Relaxed structures from a DFT study of Nb on Si's site in a stack of amorphous SiO2 between Mo(110) electrodes with 1.8 more O per nm²

They can include metastable forms and reference structures, such as a clean host or a free molecule. Learned potentials proposed many of the starting structures, and made any amorphous part.

A periodic cell (Mo80NbO88Si41), relaxed in r2SCAN:
210
Lattice="10.3305 0 0 -0.961 10.8722 0 0.6395 -0.0669 28.3016" pbc="T T T"
Mo 0.247 2.459 0.015
Mo 0.133 5.149 -0.001
Mo 8.169 0.478 0.147
Mo 2.963 1.722 0.108
Mo 8.007 3.108 0.064
Mo 5.334 3.778 0.075
Mo 2.782 4.298 0.065
Mo 7.759 5.882 0.126
Mo 5.124 6.445 0.054
Mo 2.471 7.194 0.067
Mo -0.092 7.787 0.099
Mo 7.398 8.56 0.07
Mo -0.45 10.7 0.062
Mo 2.117 9.856 0.171
Mo 4.396 -0.001 2.19
Mo 9.38 1.39 2.235
Mo 1.464 3.425 2.235
Mo 6.524 4.788 2.245
Mo 3.889 5.467 2.209
Mo 8.918 6.806 2.226
Mo 6.246 7.519 2.2
Mo 3.642 8.171 2.249
Mo 8.693 9.525 2.204
Mo 6.025 10.258 2.206
Mo 1.686 0.731 2.286
Mo 6.738 2.1 2.256
Mo 4.152 2.733 2.26
Mo 9.151 4.107 2.254
Mo 1.23 6.131 2.264
Mo 0.995 8.868 2.25
Mo 7.465 8.532 4.446
Mo 8.196 0.383 4.467
Mo 5.566 1.049 4.468
Mo 2.908 1.723 4.474
Mo 0.251 2.431 4.51
Mo 7.973 3.081 4.47
Mo 5.317 3.77 4.5
Mo 2.678 4.436 4.476
Mo 0.033 5.123 4.495
Mo 7.711 5.806 4.478
Mo 5.069 6.48 4.466
Mo 2.447 7.153 4.467
Mo -0.212 7.839 4.469
Mo 4.846 9.193 4.454
Mo 2.199 9.883 4.477
Mo -0.462 10.588 4.48
Mo 4.348 0.028 6.627
Mo 1.007 8.875 6.649
Mo 1.675 0.736 6.729
Mo 4.095 2.732 6.742
Mo 1.455 3.418 6.72
Mo 6.515 4.758 6.693
Mo 3.851 5.473 6.734
Mo 1.219 6.127 6.732
Mo 8.904 6.848 6.69
Mo 6.302 7.505 6.685
Mo 3.633 8.163 6.699
Mo 8.69 9.552 6.7
Mo 6.018 10.207 6.699
Mo 9.374 1.395 6.779
Mo 6.728 2.06 6.761
Mo 9.109 4.127 6.763
Mo 3.01 1.647 8.831
Mo -0.029 5.084 8.822
Mo 5.143 6.471 8.783
Mo 4.819 9.268 8.773
Mo 2.214 9.94 8.789
Mo 8.276 0.335 8.917
Mo 5.627 1.078 8.922
Mo 2.457 7.299 8.94
Mo -0.257 7.863 8.858
Mo -0.406 10.404 8.901
Mo 0.219 2.505 8.967
Mo 5.227 3.916 9.044
Mo 2.57 4.37 9.002
Mo 7.695 5.836 8.999
Mo 7.357 8.59 8.97
Mo 7.897 3.187 9.072
O 7.182 1.537 10.111
O 1.868 2.716 10.077
O 9.389 6.316 10.335
O 9.837 0.628 10.424
O 3.994 7.045 10.462
Si 1.142 8.745 10.812
Si 4.17 5.458 10.945
O 7.066 8.272 10.887
O 2.591 5.049 11.288
Nb 6.537 4.276 11.446
O 8.537 3.7 11.559
O 1.727 9.908 11.809
Si 9.816 6.532 11.926
O 0.61 7.685 11.964
Si 9.746 0.409 12.063
O 5.193 5.424 12.227
Si 7.612 8.435 12.385
O 8.59 9.729 12.44
O 0.215 5.187 12.469
O 0.817 0.887 12.646
Si 1.758 4.71 12.642
O 8.596 1.304 12.745
O 8.496 7.072 12.721
O 4.032 9.868 12.946
Si 8.365 2.894 13.012
O 1.971 3.163 13.015
O 6.779 3.227 13.129
Si 2.45 10.121 13.229
O 6.418 8.681 13.449
Si 1.765 1.687 13.649
O 3.103 0.773 13.751
O 2.428 5.598 13.793
Si 5.108 9.388 14.067
O 9.291 3.318 14.326
O 1.974 9.066 14.387
O 5.43 10.752 14.875
O 4.37 8.325 15.044
O 1.065 1.917 15.1
O 5.375 2.404 15.408
Si 2.354 5.339 15.385
Si 10.39 3.131 15.55
Si 2.835 8.335 15.571
O 0.999 4.476 15.731
O 3.713 4.549 15.78
Si 6.227 1.096 15.895
O 2.316 6.849 15.984
O 7.724 1.528 16.279
Si 4.908 3.639 16.359
O 6.26 4.476 16.779
O 2.745 9.253 16.899
O 9.749 2.744 17.019
O 5.526 0.63 17.282
O 5.214 6.809 17.324
Si 8.686 1.607 17.562
O 4.311 2.987 17.721
O 0.331 9.803 17.709
O 9.391 0.182 17.834
Si 6.38 5.719 17.809
O 7.93 6.189 18.036
Si 1.888 9.998 18.03
O 3.133 0.71 18.205
Si 4.538 1.488 18.25
Si 9.372 10.045 18.645
Si 4.45 6.657 18.785
O 8.69 8.586 18.834
O 2.883 6.215 18.885
O 7.821 1.843 18.952
O 0.169 6.614 19.084
Si 8.899 7.001 19.096
O 5.564 5.512 19.25
O 4.695 8.056 19.518
O 2.236 9.356 19.452
O 5.255 1.556 19.698
Si 1.576 6.293 19.884
Si 6.791 1.15 20.033
O 5.873 10.391 20.056
O 9.798 10.699 20.079
O 8.334 6.685 20.574
O 1.394 4.9 20.694
Si 5.201 9.05 20.669
O 1.955 7.385 21.025
Si 2.326 8.963 21.001
O 7.112 1.652 21.534
O 6.361 8.311 21.513
O 3.832 9.316 21.534
Si -0.198 10.524 21.662
Si 7.356 7.056 21.786
O 1.192 9.721 21.854
Si 1.269 4.356 22.208
O 6.489 5.777 22.196
O 10.272 3.417 22.337
O 8.832 9.768 22.271
O 0.992 1.025 22.483
O 2.52 3.373 22.621
Si 7.405 1.546 23.107
O 8.225 7.431 23.102
Si 10.348 2.065 23.249
O 4.894 4.18 23.261
O 1.239 5.581 23.278
O 8.965 1.238 23.368
Si 5.769 5.482 23.597
Si 8.391 8.953 23.592
O 7.224 2.987 23.783
O 6.476 0.472 23.889
Si 3.561 3.519 23.851
O 4.835 6.692 24.083
O 7.054 9.364 24.412
O 9.667 9.067 24.59
O 0.464 2.546 24.74
O 4.351 9.104 24.736
O 3.98 2.236 24.753
O 6.828 5.241 24.824
Si 1.761 5.642 24.832
O 2.947 4.549 24.931
Si 5.658 10.072 24.893
O 2.443 7.127 25.076
Si 7.235 3.726 25.2
Si 4.032 7.57 25.169
O 0.47 5.073 25.705
O 8.648 3.559 25.99
O 6.06 3.095 26.148
Si 10.366 3.454 26.062
Si 9.767 9 26.169
Si 4.502 2.371 26.324
O 5.715 10.453 26.478
O 4.602 7.408 26.721
O 9.28 7.578 26.843
O 0.91 9.284 26.81
O 8.82 10.094 26.961
O 2.464 5.561 27.242
Mo 6.153 0.862 28.244
Mo 5.483 9.1 28.163

A periodic cell (Mo80NbO88Si41), relaxed in r2SCAN:
210
Lattice="10.3305 0 0 -0.961 10.8722 0 0.6395 -0.0669 28.3016" pbc="T T T"
Mo 0.243 2.457 0.025
Mo 0.125 5.149 0.013
Mo 2.955 1.72 0.117
Mo 8.004 3.102 0.074
Mo 5.328 3.778 0.084
Mo 2.78 4.294 0.074
Mo 7.752 5.879 0.139
Mo 5.116 6.445 0.067
Mo 2.468 7.189 0.081
Mo -0.099 7.779 0.109
Mo 7.378 8.556 0.081
Mo -0.454 10.699 0.072
Mo 8.162 0.472 0.157
Mo 2.111 9.855 0.185
Mo 9.371 1.383 2.246
Mo 1.455 3.421 2.246
Mo 3.879 5.464 2.223
Mo 8.909 6.805 2.239
Mo 6.236 7.517 2.212
Mo 8.684 9.521 2.218
Mo 6.015 10.252 2.221
Mo 3.429 10.865 2.201
Mo 1.678 0.726 2.294
Mo 6.732 2.098 2.267
Mo 4.144 2.727 2.266
Mo 9.145 4.102 2.264
Mo 6.516 4.786 2.255
Mo 1.221 6.127 2.277
Mo 3.632 8.166 2.268
Mo 0.986 8.866 2.259
Mo 8.191 0.378 4.475
Mo 5.561 1.043 4.479
Mo 2.903 1.715 4.483
Mo 0.246 2.426 4.521
Mo 7.964 3.078 4.481
Mo 5.311 3.764 4.506
Mo 2.672 4.432 4.481
Mo 0.025 5.125 4.502
Mo 7.703 5.803 4.487
Mo 5.06 6.475 4.484
Mo 2.434 7.155 4.479
Mo -0.221 7.836 4.486
Mo 7.457 8.529 4.461
Mo 4.84 9.188 4.474
Mo 2.185 9.881 4.488
Mo -0.474 10.581 4.49
Mo 4.361 0.005 6.642
Mo 1.674 0.725 6.744
Mo 4.091 2.723 6.729
Mo 1.452 3.418 6.726
Mo 6.511 4.735 6.726
Mo 3.838 5.475 6.723
Mo 1.221 6.121 6.745
Mo 8.89 6.848 6.702
Mo 6.296 7.495 6.705
Mo 3.623 8.158 6.718
Mo 0.993 8.873 6.668
Mo 8.673 9.558 6.727
Mo 6.014 10.203 6.719
Mo 9.365 1.388 6.78
Mo 6.726 2.047 6.761
Mo 9.106 4.121 6.765
Mo 2.978 1.623 8.808
Mo -0.025 5.09 8.819
Mo 5.134 6.49 8.787
Mo 4.84 9.309 8.82
Mo 2.211 9.918 8.802
Mo 8.282 0.35 8.899
Mo 5.632 1.093 8.926
Mo -0.284 7.853 8.861
Mo -0.43 10.389 8.949
Mo 0.207 2.509 8.96
Mo 5.179 3.891 8.975
Mo 2.599 4.339 9.012
Mo 7.664 5.761 9.041
Mo 2.471 7.295 8.951
Mo 7.355 8.568 9.005
Mo 7.926 3.189 9.129
O 1.857 2.696 10.075
O 6.183 2.534 10.347
O 9.382 6.304 10.335
O 9.745 0.556 10.495
O 4.016 7.016 10.501
Si 1.124 8.748 10.812
O 7.085 8.336 10.925
Si 4.179 5.424 10.951
O 2.589 5.021 11.281
Nb 6.589 4.137 11.449
O 8.596 3.529 11.533
O 1.725 9.892 11.824
Si 9.818 6.517 11.922
O 0.606 7.672 11.961
Si 9.721 0.368 12.135
O 5.151 5.234 12.237
O 0.207 5.16 12.447
Si 7.626 8.415 12.43
Si 1.754 4.69 12.637
O 8.618 9.693 12.556
O 0.786 0.898 12.691
O 8.493 7.034 12.724
O 8.552 1.251 12.824
O 1.983 3.149 13.025
O 4.048 9.838 12.955
Si 8.453 2.866 13.068
Si 2.467 10.099 13.232
O 6.936 3.384 13.272
O 6.422 8.636 13.487
O 3.131 0.761 13.725
Si 1.791 1.672 13.663
O 2.399 5.593 13.793
Si 5.12 9.37 14.086
O 9.43 3.268 14.337
O 1.986 9.058 14.401
O 5.453 10.743 14.874
O 4.38 8.322 15.073
O 1.169 1.888 15.152
O 5.409 2.393 15.393
Si 2.389 5.33 15.387
Si 0.152 3.092 15.598
Si 2.844 8.328 15.588
O 3.771 4.56 15.737
O 1.065 4.447 15.79
Si 6.255 1.088 15.894
O 2.339 6.837 15.992
O 7.751 1.521 16.288
Si 4.94 3.633 16.339
O 6.289 4.455 16.793
O 2.748 9.242 16.916
O 9.799 2.7 17.044
O 5.539 0.627 17.275
O 5.232 6.788 17.33
Si 8.707 1.585 17.576
O 4.309 2.98 17.687
O 0.34 9.792 17.73
Si 6.398 5.701 17.82
O 9.388 0.149 17.851
O 7.947 6.171 18.05
Si 1.897 9.993 18.046
O 3.144 0.705 18.206
Si 4.547 1.488 18.236
Si 9.38 10.025 18.666
Si 4.466 6.645 18.791
O 2.899 6.203 18.891
O 8.704 8.565 18.86
O 7.84 1.833 18.961
O 0.183 6.594 19.093
Si 8.913 6.979 19.113
O 5.579 5.5 19.262
O 4.708 8.049 19.515
O 2.251 9.36 19.47
O 5.267 1.572 19.681
Si 1.592 6.277 19.89
Si 6.793 1.151 20.035
O 5.865 10.392 20.062
O 9.807 10.687 20.096
O 8.349 6.657 20.591
O 1.413 4.883 20.699
Si 5.21 9.041 20.671
O 1.966 7.372 21.029
Si 2.337 8.95 21.014
O 7.097 1.654 21.539
O 6.38 8.306 21.503
O 3.844 9.294 21.546
Si -0.189 10.508 21.68
Si 7.361 7.043 21.792
O 1.202 9.704 21.87
Si 1.277 4.34 22.212
O 6.478 5.774 22.202
O 10.28 3.4 22.333
O 8.84 9.751 22.282
O 1 1.007 22.503
O 2.527 3.357 22.631
Si 7.401 1.538 23.11
O 8.221 7.417 23.113
Si 10.347 2.052 23.251
O 4.896 4.172 23.278
O 1.241 5.566 23.28
O 8.962 1.225 23.355
Si 5.769 5.477 23.608
Si 8.386 8.94 23.602
O 7.228 2.975 23.797
O 6.473 0.463 23.891
Si 3.562 3.509 23.864
O 4.836 6.684 24.102
O 7.047 9.355 24.416
O 9.659 9.051 24.605
O 0.45 2.537 24.744
O 4.343 9.098 24.739
O 3.98 2.226 24.765
O 6.835 5.234 24.829
Si 1.757 5.631 24.837
O 2.942 4.538 24.942
Si 5.652 10.065 24.897
O 2.438 7.116 25.08
Si 7.234 3.719 25.21
Si 4.024 7.565 25.177
O 0.464 5.063 25.707
O 8.643 3.552 26.007
Si 10.363 3.445 26.07
O 6.055 3.095 26.159
Si 9.755 8.989 26.184
Si 4.501 2.365 26.335
O 5.706 10.447 26.482
O 4.59 7.411 26.733
O 0.898 9.271 26.824
O 9.262 7.571 26.861
O 8.809 10.087 26.973
O 2.455 5.559 27.255
Mo 5.483 9.098 28.165
Mo 6.15 0.858 28.255

A periodic cell (Mo80NbO88Si41), relaxed in r2SCAN:
210
Lattice="10.3305 0 0 -0.961 10.8722 0 0.6395 -0.0669 28.3016" pbc="T T T"
Mo 0.256 2.463 0.02
Mo 0.128 5.162 0.001
Mo 8.173 0.487 0.149
Mo 2.967 1.745 0.11
Mo 8.013 3.123 0.067
Mo 5.341 3.795 0.075
Mo 2.783 4.316 0.07
Mo 7.761 5.898 0.119
Mo 5.128 6.458 0.053
Mo 2.473 7.215 0.078
Mo -0.076 7.804 0.093
Mo 7.374 8.584 0.061
Mo -0.436 10.701 0.059
Mo 2.123 9.892 0.186
Mo 4.403 0.015 2.193
Mo 9.389 1.404 2.234
Mo 1.473 3.444 2.235
Mo 9.16 4.123 2.248
Mo 6.53 4.806 2.243
Mo 3.894 5.485 2.212
Mo 8.921 6.829 2.216
Mo 6.25 7.536 2.21
Mo 8.7 9.546 2.205
Mo 6.034 10.275 2.218
Mo 1.694 0.745 2.292
Mo 6.748 2.117 2.26
Mo 4.16 2.748 2.26
Mo 1.236 6.148 2.268
Mo 3.648 8.191 2.253
Mo 0.998 8.886 2.252
Mo 8.208 0.4 4.472
Mo 5.577 1.072 4.488
Mo 2.923 1.733 4.478
Mo 0.266 2.446 4.506
Mo 7.982 3.103 4.467
Mo 5.326 3.789 4.495
Mo 2.695 4.452 4.477
Mo 0.041 5.156 4.484
Mo 7.724 5.826 4.472
Mo 5.08 6.504 4.467
Mo 2.458 7.176 4.473
Mo -0.206 7.872 4.471
Mo 7.475 8.554 4.452
Mo 4.85 9.221 4.465
Mo 2.205 9.904 4.484
Mo -0.456 10.601 4.475
Mo 4.39 0.033 6.66
Mo 1.698 0.746 6.745
Mo 1.465 3.44 6.704
Mo 9.133 4.14 6.742
Mo 6.522 4.794 6.685
Mo 3.869 5.489 6.728
Mo 1.228 6.152 6.724
Mo 8.902 6.87 6.686
Mo 6.296 7.539 6.674
Mo 3.648 8.181 6.708
Mo 1.021 8.898 6.663
Mo 8.692 9.586 6.737
Mo 6.042 10.238 6.721
Mo 9.389 1.413 6.758
Mo 6.743 2.09 6.761
Mo 4.117 2.751 6.752
Mo 2.984 1.628 8.797
Mo 0.016 5.138 8.808
Mo 5.154 6.499 8.775
Mo 4.851 9.318 8.825
Mo 2.217 9.933 8.803
Mo 8.22 0.492 8.917
Mo 0.27 2.555 8.926
Mo 7.989 3.221 8.944
Mo 7.692 5.901 8.892
Mo -0.247 7.885 8.871
Mo -0.431 10.408 8.928
Mo 5.687 1.084 8.989
Mo 5.233 3.852 8.992
Mo 2.581 4.412 8.986
Mo 2.497 7.301 8.953
Mo 7.367 8.58 8.979
O 1.904 2.737 10.053
O 9.371 6.294 10.321
O 9.725 0.516 10.474
O 4.095 7.011 10.534
O 5.376 2.349 10.664
Si 1.163 8.658 10.828
Si 4.211 5.415 10.945
O 7.097 8.376 10.913
O 2.615 5.037 11.279
Nb 6.355 3.72 11.522
O 8.383 3.521 11.628
O 1.742 9.847 11.799
Si 9.805 6.475 11.91
O 0.619 7.609 11.988
Si 9.765 0.318 12.107
O 5.165 5.097 12.235
O 0.194 5.095 12.398
Si 7.642 8.408 12.421
O 0.834 0.89 12.606
Si 1.756 4.677 12.614
O 8.685 9.648 12.552
O 8.483 7.009 12.706
O 8.61 1.172 12.838
O 4.058 9.829 12.947
O 2.011 3.139 13.001
Si 8.363 2.754 13.121
Si 2.473 10.082 13.213
O 6.771 2.98 13.323
O 6.443 8.658 13.485
Si 1.796 1.661 13.623
O 3.127 0.74 13.712
O 2.366 5.578 13.791
Si 5.12 9.357 14.087
O 9.328 3.253 14.356
O 1.984 9.039 14.375
O 5.406 10.721 14.913
O 1.116 1.878 15.088
O 4.371 8.288 15.051
O 5.299 2.354 15.448
Si 2.336 5.318 15.385
Si 0.103 3.07 15.574
Si 2.832 8.312 15.569
O 1.002 4.435 15.762
O 3.7 4.533 15.774
Si 6.197 1.075 15.922
O 2.304 6.829 15.984
O 7.692 1.545 16.283
Si 4.859 3.603 16.389
O 6.226 4.412 16.82
O 2.734 9.247 16.886
O 9.782 2.661 17.028
O 5.525 0.618 17.328
O 5.201 6.757 17.327
Si 8.671 1.565 17.558
O 4.239 2.956 17.745
O 0.312 9.831 17.672
O 9.325 0.112 17.808
Si 6.363 5.671 17.829
O 7.917 6.131 18.046
Si 1.869 9.961 18.031
O 3.149 0.652 18.296
Si 4.529 1.472 18.294
Si 9.349 10.012 18.616
Si 4.436 6.631 18.79
O 8.705 8.537 18.796
O 2.872 6.183 18.897
O 7.836 1.82 18.959
O 0.157 6.558 19.098
Si 8.89 6.957 19.094
O 5.55 5.494 19.276
O 2.15 9.23 19.424
O 4.679 8.047 19.492
O 5.273 1.586 19.725
Si 1.566 6.248 19.898
Si 6.801 1.141 20.042
O 5.844 10.381 20.052
O 9.755 10.67 20.056
O 8.311 6.681 20.573
O 1.39 4.851 20.701
Si 5.17 9.038 20.654
Si 2.283 8.911 20.989
O 1.942 7.328 21.055
O 7.152 1.628 21.539
O 6.322 8.297 21.507
O 3.787 9.304 21.498
Si -0.236 10.5 21.641
Si 7.326 7.049 21.781
O 1.148 9.684 21.827
Si 1.263 4.322 22.22
O 6.466 5.766 22.194
O 8.791 9.759 22.261
O 10.261 3.391 22.353
O 0.968 0.998 22.465
O 2.514 3.34 22.637
Si 7.409 1.531 23.119
O 8.194 7.424 23.097
Si 10.346 2.038 23.262
O 4.884 4.173 23.269
O 1.235 5.552 23.285
O 8.962 1.217 23.416
Si 5.761 5.473 23.602
Si 8.36 8.946 23.588
O 7.219 2.978 23.78
O 6.458 0.465 23.883
Si 3.558 3.501 23.862
O 4.834 6.684 24.101
O 7.027 9.354 24.412
O 9.636 9.058 24.585
O 0.481 2.524 24.747
O 4.327 9.101 24.727
O 3.989 2.221 24.76
O 6.833 5.233 24.82
Si 1.759 5.625 24.838
O 2.943 4.531 24.944
Si 5.634 10.068 24.89
O 2.436 7.113 25.071
Si 7.241 3.719 25.196
Si 4.019 7.568 25.171
O 0.47 5.059 25.715
O 8.654 3.546 25.981
Si 10.372 3.435 26.067
O 6.066 3.095 26.15
Si 9.746 8.994 26.164
Si 4.515 2.364 26.328
O 5.69 10.456 26.473
O 4.589 7.428 26.728
O 0.893 9.276 26.791
O 9.257 7.579 26.853
O 8.81 10.095 26.961
O 2.463 5.578 27.249
Mo 6.167 0.877 28.25
Mo 5.517 9.109 28.157

A periodic cell (Mo80NbO88Si41), relaxed in r2SCAN:
210
Lattice="10.3305 0 0 -0.961 10.8722 0 0.6395 -0.0669 28.3016" pbc="T T T"
Mo 0.235 2.484 0.022
Mo 5.105 6.474 0.044
Mo 8.154 0.505 0.144
Mo 2.943 1.748 0.116
Mo 7.993 3.133 0.062
Mo 5.314 3.811 0.071
Mo 2.763 4.326 0.056
Mo 7.742 5.912 0.127
Mo 2.445 7.229 0.062
Mo -0.108 7.82 0.094
Mo 7.38 8.587 0.069
Mo -0.468 10.723 0.062
Mo 2.094 9.888 0.169
Mo 4.379 0.031 2.189
Mo 9.365 1.417 2.238
Mo 1.446 3.46 2.234
Mo 9.134 4.138 2.249
Mo 6.505 4.821 2.236
Mo 3.867 5.505 2.201
Mo 8.897 6.84 2.225
Mo 6.226 7.554 2.199
Mo 3.62 8.207 2.243
Mo 8.673 9.559 2.205
Mo 6.008 10.287 2.204
Mo 1.667 0.758 2.29
Mo 6.725 2.131 2.25
Mo 4.133 2.764 2.251
Mo 1.206 6.164 2.258
Mo 0.975 8.902 2.253
Mo 8.178 0.416 4.47
Mo 5.548 1.081 4.463
Mo 2.89 1.752 4.467
Mo 0.235 2.46 4.502
Mo 7.954 3.114 4.458
Mo 5.298 3.809 4.479
Mo 2.658 4.472 4.464
Mo 0.015 5.162 4.491
Mo 7.695 5.849 4.462
Mo 5.047 6.523 4.455
Mo 2.424 7.192 4.463
Mo -0.232 7.885 4.475
Mo 7.446 8.571 4.454
Mo 4.823 9.229 4.454
Mo 2.179 9.915 4.479
Mo -0.483 10.621 4.493
Mo 4.326 0.056 6.628
Mo 6.497 4.817 6.649
Mo 1.653 0.756 6.73
Mo 6.706 2.094 6.744
Mo 4.064 2.761 6.705
Mo 1.436 3.451 6.706
Mo 9.103 4.17 6.721
Mo 3.829 5.526 6.706
Mo 1.206 6.167 6.736
Mo 8.877 6.884 6.698
Mo 6.287 7.556 6.679
Mo 3.622 8.203 6.699
Mo 0.993 8.896 6.667
Mo 8.66 9.6 6.735
Mo 6 10.265 6.716
Mo 9.349 1.433 6.792
Mo 2.999 1.669 8.819
Mo -0.056 5.108 8.805
Mo 5.108 6.52 8.78
Mo 4.825 9.342 8.77
Mo 2.215 9.972 8.807
Mo 5.17 3.93 8.881
Mo -0.264 7.9 8.877
Mo -0.43 10.43 8.902
Mo 8.22 0.426 9.001
Mo 5.611 1.169 8.963
Mo 0.196 2.548 8.951
Mo 7.844 3.264 8.951
Mo 2.537 4.401 8.979
Mo 7.654 5.854 8.979
Mo 2.485 7.304 8.958
Mo 7.334 8.645 8.986
O 1.852 2.721 10.052
O 7.113 1.742 10.285
O 9.371 6.289 10.34
O 9.845 0.656 10.439
O 4.112 6.891 10.564
Si 1.228 8.644 10.834
Si 4.267 5.268 10.912
O 7.113 8.152 10.883
O 2.66 4.941 11.272
Nb 6.496 3.558 11.416
O 1.833 9.818 11.805
O 8.443 3.757 11.874
Si 9.84 6.457 11.927
O 0.645 7.609 11.975
Si 9.853 0.348 12.065
O 5.252 4.873 12.156
O 0.267 5.106 12.421
Si 7.665 8.365 12.379
O 8.638 9.666 12.379
O 0.964 0.748 12.608
Si 1.807 4.63 12.617
O 8.555 7.024 12.754
O 8.806 1.257 12.855
O 2.001 3.083 13.011
O 4.115 9.842 12.975
O 6.742 2.694 13.191
Si 8.374 2.778 13.208
Si 2.527 10.069 13.236
O 6.484 8.643 13.456
Si 1.822 1.608 13.647
O 3.178 0.718 13.771
O 2.455 5.511 13.789
Si 5.181 9.346 14.096
O 2.038 9.008 14.381
O 9.256 3.283 14.5
O 5.506 10.695 14.93
O 1.075 1.839 15.078
O 4.428 8.279 15.061
Si 2.394 5.274 15.385
O 5.386 2.344 15.454
Si 0.114 3.054 15.622
Si 2.886 8.278 15.573
O 1.06 4.394 15.771
O 3.758 4.5 15.79
Si 6.266 1.052 15.93
O 2.361 6.79 15.969
O 7.75 1.53 16.319
Si 4.925 3.581 16.4
O 6.278 4.408 16.834
O 2.764 9.189 16.906
O 9.838 2.644 17.097
O 5.565 0.58 17.317
O 5.232 6.75 17.339
Si 8.715 1.55 17.602
O 0.34 9.772 17.699
O 9.366 0.096 17.844
O 4.305 2.929 17.75
Si 6.394 5.667 17.845
Si 1.899 9.933 18.032
O 7.944 6.131 18.07
O 3.165 0.637 18.229
Si 4.56 1.431 18.276
Si 9.385 9.991 18.649
Si 4.463 6.624 18.8
O 2.898 6.18 18.9
O 8.717 8.531 18.851
O 7.856 1.798 18.989
O 0.184 6.563 19.1
Si 8.916 6.949 19.122
O 5.574 5.484 19.288
O 4.706 8.035 19.511
O 2.209 9.27 19.453
O 5.276 1.519 19.722
Si 1.591 6.247 19.899
Si 6.811 1.115 20.059
O 5.888 10.358 20.093
O 9.811 10.664 20.075
O 8.353 6.65 20.605
O 1.405 4.848 20.697
Si 5.202 9.014 20.681
Si 2.317 8.912 21.011
O 1.965 7.329 21.053
O 6.352 8.263 21.526
O 3.824 9.279 21.532
O 7.131 1.638 21.551
Si -0.204 10.49 21.662
Si 7.363 7.023 21.808
O 1.181 9.676 21.857
Si 1.262 4.317 22.212
O 6.506 5.74 22.224
O 10.265 3.378 22.338
O 8.81 9.747 22.256
O 0.982 0.987 22.492
O 2.512 3.337 22.634
Si 7.405 1.536 23.125
O 8.221 7.419 23.125
Si 10.346 2.034 23.261
O 4.879 4.17 23.271
O 1.226 5.549 23.273
O 8.96 1.213 23.404
Si 5.76 5.466 23.615
Si 8.37 8.951 23.592
O 7.225 2.983 23.791
O 6.457 0.472 23.892
Si 3.55 3.505 23.861
O 4.832 6.686 24.089
O 7.031 9.359 24.409
O 9.646 9.095 24.586
O 0.466 2.534 24.745
O 4.33 9.101 24.725
O 3.974 2.226 24.764
Si 1.747 5.632 24.827
O 2.932 4.538 24.937
O 6.804 5.224 24.855
Si 5.636 10.07 24.891
O 2.428 7.12 25.054
Si 7.23 3.711 25.212
Si 4.014 7.568 25.161
O 0.455 5.069 25.701
O 8.645 3.547 25.995
Si 10.364 3.447 26.064
O 6.064 3.06 26.162
Si 9.748 9.026 26.164
Si 4.488 2.376 26.334
O 5.687 10.461 26.474
O 4.575 7.421 26.719
O 9.262 7.605 26.839
O 0.891 9.313 26.803
O 8.798 10.118 26.957
O 2.443 5.59 27.237
Mo 6.145 0.887 28.237
Mo 5.47 9.131 28.167
Mo 0.752 5.108 28.296
